Relaxed structures: amorphous C78Si22 at 2.335 g/cm³

A learned potential made each cell by melting and quenching, and DFT then relaxed it at 0 K.

A cell of the glass, at a fixed density (C78Si22), relaxed in r2SCAN+rVV10:
100
Lattice="10.3404 0 0 0 10.3404 0 0 0 10.3404" pbc="T T T"
Si 9.594 3.001 0.04
C 2.896 1.497 0.065
C 1.82 2.309 0.25
C 10.166 9.921 0.181
C 0.331 8.514 0.251
C 6.906 1.925 0.551
C 0.49 5.565 0.568
Si 6.9 7.051 0.688
Si 4.823 3.596 0.768
C 4.024 1.781 1.015
C 0.302 4.179 0.957
Si 5.585 0.692 1.085
C 1.75 5.97 1.109
C 6.634 3.364 1.162
C 1.667 3.531 1.248
C 2.559 4.832 1.315
C 1.234 8.359 1.307
Si 8.49 1.51 1.42
C 2.169 7.273 1.418
C 9.458 10.24 1.459
C 3.93 5.037 1.584
Si 8.402 8.534 1.845
C 3.487 7.487 1.939
C 4.404 6.367 1.96
C 1.351 9.468 2.185
C 0.33 0.062 2.402
C 3.592 1.9 2.432
Si 9.523 4.733 2.425
C 5.849 6.605 2.376
C 3.706 8.795 2.544
Si 7.484 3.608 2.773
C 2.577 9.542 2.888
C 5.488 0.45 2.99
Si 1.962 2.596 2.958
C 8.153 1.892 3.243
Si 8.917 6.779 3.233
Si 6.507 8.272 3.159
C 4.928 9.28 3.252
C 4.507 1.522 3.408
C 0.603 1.112 3.481
Si 6.815 5.602 3.748
C 10.128 4.176 4.049
Si 7.035 0.548 4.054
Si 9.715 2.378 4.197
C 2.439 10.044 4.217
C 1.241 0.312 4.593
C 4.468 2.247 4.661
C 4.636 9.291 4.705
Si 3.057 3.485 4.875
C 9.759 6.542 4.854
C 7.038 8.988 4.875
C 10.032 5.131 5.103
C 3.358 9.595 5.16
Si 4.177 5.547 5.436
C 6.188 5.315 5.514
C 6.611 1.383 5.617
C 5.484 2.245 5.612
C 5.7 9.134 5.576
C 0.696 10.255 5.844
C 9.772 7.481 5.862
C 9.538 2.389 6.002
Si 8.484 8.794 6.108
C 9.561 10.301 6.204
C 8.944 1.147 6.393
Si 6.011 3.734 6.539
C 9.782 4.808 6.478
C 3.015 9.621 6.516
C 7.551 1.517 6.617
C 9.363 3.498 6.805
C 2.79 3.646 6.751
C 1.613 9.686 6.765
C 3.919 4.416 7.015
C 5.414 9.203 6.952
Si 5.72 6.237 7.13
C 10.182 7.134 7.192
C 4.109 9.594 7.431
C 9.83 5.785 7.517
C 1.968 3.003 7.649
C 7.324 2.544 7.663
C 8.457 3.391 7.925
C 5.04 4.559 7.973
Si 6.672 8.286 7.956
C 1.16 9.183 8.045
C 0.287 8.062 8.217
C 1.16 2.488 8.406
C 4.076 10.329 8.658
C 9.551 5.4 8.852
C 1.615 10.161 9.018
Si 6.219 2.052 9.127
C 8.681 4.21 9.128
C 5.394 0.405 9.176
C 2.89 0.422 9.307
C 5.421 3.881 9.291
C 0.143 7.587 9.547
C 0.508 0.44 9.723
C 0.639 1.964 9.653
C 10.171 6.214 9.844
C 6.288 8.422 9.819
Si 6.992 4.665 10.124
C 5.93 9.729 10.14

A cell of the glass, at a fixed density (C78Si22), relaxed in r2SCAN+rVV10:
100
Lattice="10.3404 0 0 0 10.3404 0 0 0 10.3404" pbc="T T T"
C 4.028 8.062 0.197
C 4.281 9.528 0.203
C 0.612 0.061 0.256
C 1.128 5.971 0.366
C 1.079 9.084 0.464
Si 5.738 3.426 0.566
C 0.452 4.763 0.735
Si 1.41 1.55 0.946
C 2.955 7.581 0.861
C 2.277 6.264 1.114
C 6.455 6.556 1.322
C 2.052 8.658 1.361
Si 3.738 1.548 1.472
C 4.543 10.128 1.579
Si 8.282 8.812 1.684
C 6.722 2.586 1.81
Si 5.294 5.285 2.049
C 7.406 7.223 2.041
Si 9.934 2.509 2.116
C 0.523 4.239 2.139
C 2.663 5.396 2.199
Si 6.405 10.147 2.302
C 7.215 1.5 2.472
C 2.389 9.235 2.629
Si 7.941 3.701 2.664
C 1.883 4.327 2.716
C 3.793 9.411 2.726
C 3.818 6.013 2.87
C 8.447 1.89 3.285
C 5.861 4.421 3.636
C 1.374 9.354 3.636
Si 9.946 8.684 3.654
Si 3.824 2.519 3.826
C 4.578 8.829 3.75
C 5.901 9.182 3.803
C 7.206 4.972 3.865
Si 0.07 5.42 3.95
Si 7.631 6.843 3.866
C 2.26 3.622 4.061
C 3.577 6.566 4.136
C 5.296 3.414 4.389
C 9.437 6.957 4.459
C 1.312 2.498 4.611
C 4.104 7.776 4.699
C 6.858 8.514 4.662
C 1.077 10.262 4.674
C 1.838 1.186 4.852
Si 2.153 5.563 4.854
Si 9.043 1.288 4.988
C 10.29 2.744 4.983
C 9.729 4.012 4.96
C 3.293 1.086 5.053
C 9.986 9.988 5.119
Si 7.957 4.223 5.397
C 7.395 9.201 5.703
C 3.811 0.219 5.926
Si 6.204 2.81 5.884
C 9.585 6.941 6.074
C 4.285 8.103 6.073
Si 7.138 0.693 6.233
Si 9.069 8.814 6.417
C 7.466 5.518 6.583
C 1.7 6.054 6.583
C 4.23 9.508 6.67
C 8.448 6.384 6.91
C 0.441 6.472 6.944
C 4.91 5.809 7.14
C 4.677 7.233 7.106
C 3.867 4.925 7.408
C 2.463 5.213 7.471
C 6.257 5.229 7.478
C 5.889 3.705 7.64
C 4.426 3.751 8.057
C 4.569 9.312 8.129
C 1.693 4.43 8.342
C 8.745 6.768 8.329
C 4.856 7.951 8.317
C 8.851 8.397 8.295
C 10.261 6.168 8.441
C 6.872 3.056 8.543
Si 7.059 1.194 8.554
C 0.341 4.683 8.655
C 3.727 3.069 9.049
Si 7.23 5.734 9.098
C 9.908 8.998 9.08
C 2.309 3.406 9.177
C 4.612 10.149 9.33
C 8.797 1.032 9.438
C 5.309 1.083 9.39
C 9.892 0.044 9.594
C 7.387 3.829 9.646
C 0.598 6.84 9.647
C 5.069 7.433 9.706
C 0.504 8.205 9.817
Si 7.939 9.428 9.75
C 0.073 3.872 9.888
C 4.567 2.241 10.063
C 1.337 2.973 10.069
C 6.154 6.766 10.22
Si 8.888 2.782 10.313

A cell of the glass, at a fixed density (C78Si22), relaxed in r2SCAN+rVV10:
100
Lattice="10.3404 0 0 0 10.3404 0 0 0 10.3404" pbc="T T T"
Si 4.667 1.531 0.004
C 6.44 3.755 0.122
C 9.946 5.219 0.094
C 5.609 4.895 0.197
C 10.037 8.825 0.231
Si 8.843 6.722 0.388
C 5.377 10.238 0.406
C 7.467 1.783 0.733
C 3.403 2.714 0.747
C 6.339 2.658 1.034
C 0.007 4.364 1.049
C 3.805 6.005 1.147
C 7.569 0.437 1.294
C 1.384 7.591 1.257
Si 1.716 2.107 1.414
C 0.208 8.33 1.448
C 5.052 5.31 1.471
C 6.148 10.202 1.707
C 0.356 3.459 1.916
C 7.741 6.859 1.888
Si 4.21 3.751 2.077
C 2.804 5.896 2.218
C 1.663 6.711 2.346
C 7.552 8.226 2.263
C 8.531 0.155 2.355
C 5.734 2.724 2.413
C 6.246 8.905 2.458
C 8.618 9.103 2.562
C 2.076 0.834 2.714
Si 6.499 5.78 2.739
C 10.009 8.589 2.755
C 9.474 1.008 2.875
Si 5.217 1.021 3.004
Si 9.424 2.801 3.144
C 2.978 4.769 3.066
C 3.279 0.634 3.368
Si 0.547 10.331 3.394
Si 7.12 3.573 3.462
C 0.746 6.554 3.553
C 10.131 7.556 3.788
Si 5.24 8.396 3.816
C 2.007 4.436 4.023
C 0.841 5.265 4.294
C 5.873 6.713 4.325
C 3.127 0.001 4.696
C 2.211 3.25 4.832
C 9.224 7.956 4.934
C 3.791 9.133 4.881
C 10.138 3.104 4.991
C 10.184 4.65 5.102
Si 5.733 1.443 5.213
C 4.853 6.125 5.201
C 0.282 10.052 5.169
C 1.157 2.466 5.257
C 6.903 3.056 5.315
Si 3.925 3.029 5.499
C 9.564 9.197 5.537
Si 7.623 7.078 5.572
C 4.856 4.731 5.827
C 3.908 6.911 5.912
Si 1.728 0.611 5.99
Si 8.627 2.416 5.978
C 3.455 8.263 5.951
C 6.16 4.066 6.2
Si 8.952 5.311 6.392
Si 8.778 0.087 6.76
Si 6.361 9.939 6.802
C 7.026 8.136 7.006
C 3.487 6.287 7.114
C 2.607 8.438 7.15
C 4.233 5.093 7.161
C 8.682 3.618 7.378
C 1.702 9.531 7.39
Si 3.371 2.023 7.479
C 6.285 4.226 7.589
C 2.825 7.198 7.963
C 7.463 3.767 8.198
C 5.109 4.863 8.184
C 9.162 5.952 8.196
C 5.441 0.079 8.324
C 7.458 7.953 8.347
C 9.734 0.083 8.417
C 9.814 3.611 8.376
C 0.676 9.505 8.426
C 4.675 1.241 8.504
C 8.417 6.912 8.849
C 9.786 4.864 9.01
Si 9.863 1.876 9.196
C 2.719 7.025 9.4
C 7.075 8.865 9.433
Si 2.374 2.746 9.461
C 7.449 3.41 9.528
C 4.858 5.409 9.49
C 5.91 9.731 9.544
C 0.747 8.664 9.583
C 8.203 2.273 10.021
C 1.036 1.828 10.121
C 3.71 6.173 10.067
Si 8.514 9.755 10.101
C 1.755 7.746 10.164

A cell of the glass, at a fixed density (C78Si22), relaxed in r2SCAN+rVV10:
100
Lattice="10.3404 0 0 0 10.3404 0 0 0 10.3404" pbc="T T T"
C 10.016 0.14 0.141
C 5.847 8.734 0.072
Si 9.883 5.91 0.191
C 5.911 2.018 0.274
C 9.575 2.578 0.414
C 6.129 0.663 0.54
C 5.212 4.17 0.742
C 7.17 8.924 0.707
C 9.649 1.269 0.863
C 6.349 3.268 0.911
Si 1.168 7.723 0.88
C 10.208 9.193 0.912
C 7.186 10.254 1.173
C 9.006 3.421 1.633
C 7.479 3.764 1.551
Si 2.189 4.728 1.591
C 4.97 5.231 1.661
C 9.646 4.825 1.923
C 2.593 2.952 1.964
C 3.682 5.723 1.995
C 7.298 5.044 2.183
C 7.816 0.504 2.321
C 9.148 1.09 2.262
C 6.077 5.767 2.371
C 3.527 2.362 2.595
C 8.504 5.571 2.569
C 0.669 4.758 2.731
C 3.52 6.92 2.704
C 2.09 7.466 2.81
Si 10.219 9.87 2.769
C 9.473 2.406 2.931
C 5.977 7.012 3.118
Si 1.015 2.803 3.152
C 4.642 7.642 3.233
C 8.458 6.752 3.313
C 1.428 0.078 3.508
C 7.241 7.496 3.605
Si 0.889 6.339 3.826
C 9.612 7.365 3.814
C 4.223 8.948 3.763
Si 6.769 0.085 3.86
C 4.898 10.158 3.859
Si 2.305 8.892 4.094
Si 3.879 1.382 4.152
C 1.877 1.328 4.251
C 7.657 8.732 4.341
C 9.235 8.693 4.273
Si 8.895 2.091 4.76
C 7.112 1.524 5.018
C 4.734 2.529 5.358
C 6.151 2.641 5.41
C 1.494 8.555 5.8
Si 10.107 9.28 5.838
C 9.827 0.834 5.911
C 3.931 3.538 5.973
C 6.665 3.835 6.049
Si 1.294 1.363 6.072
Si 1.576 5.706 6.139
C 4.415 4.858 6.18
C 9.105 3.141 6.292
C 8.03 4.184 6.44
C 5.823 4.924 6.355
Si 7.275 8.785 6.397
C 3.463 5.886 6.472
Si 7.273 0.842 6.825
Si 0.569 3.58 6.787
C 8.05 5.525 6.877
C 6.618 5.98 6.942
C 9.129 1.69 7.085
C 6.129 7.446 7.13
C 2.117 8.394 7.165
Si 4.109 7.357 7.265
C 9.03 8.639 7.289
C 2.401 0.615 7.415
Si 2.932 3.366 7.546
Si 9.185 6.759 7.738
C 2.673 9.615 7.8
C 0.67 6.351 7.861
C 3.087 1.634 8.088
C 1.645 7.43 8.181
C 9.68 1.552 8.476
C 0.178 3.862 8.607
C 9.221 9.298 8.604
C 3.561 9.348 8.838
Si 6.581 6.711 8.882
C 9.731 0.233 9.048
C 0.568 5.229 9.037
C 4.051 1.371 9.084
C 3.503 4.301 9.088
C 3.864 7.912 9.125
C 9.928 2.779 9.318
C 2.444 7.291 9.45
C 4.254 0.03 9.461
C 8.406 6.708 9.505
C 4.852 2.333 9.741
Si 2.278 5.425 9.772
C 5.218 7.666 9.798
C 4.453 3.705 9.913
Si 8.715 8.416 10.215
C 5.277 10.049 10.327
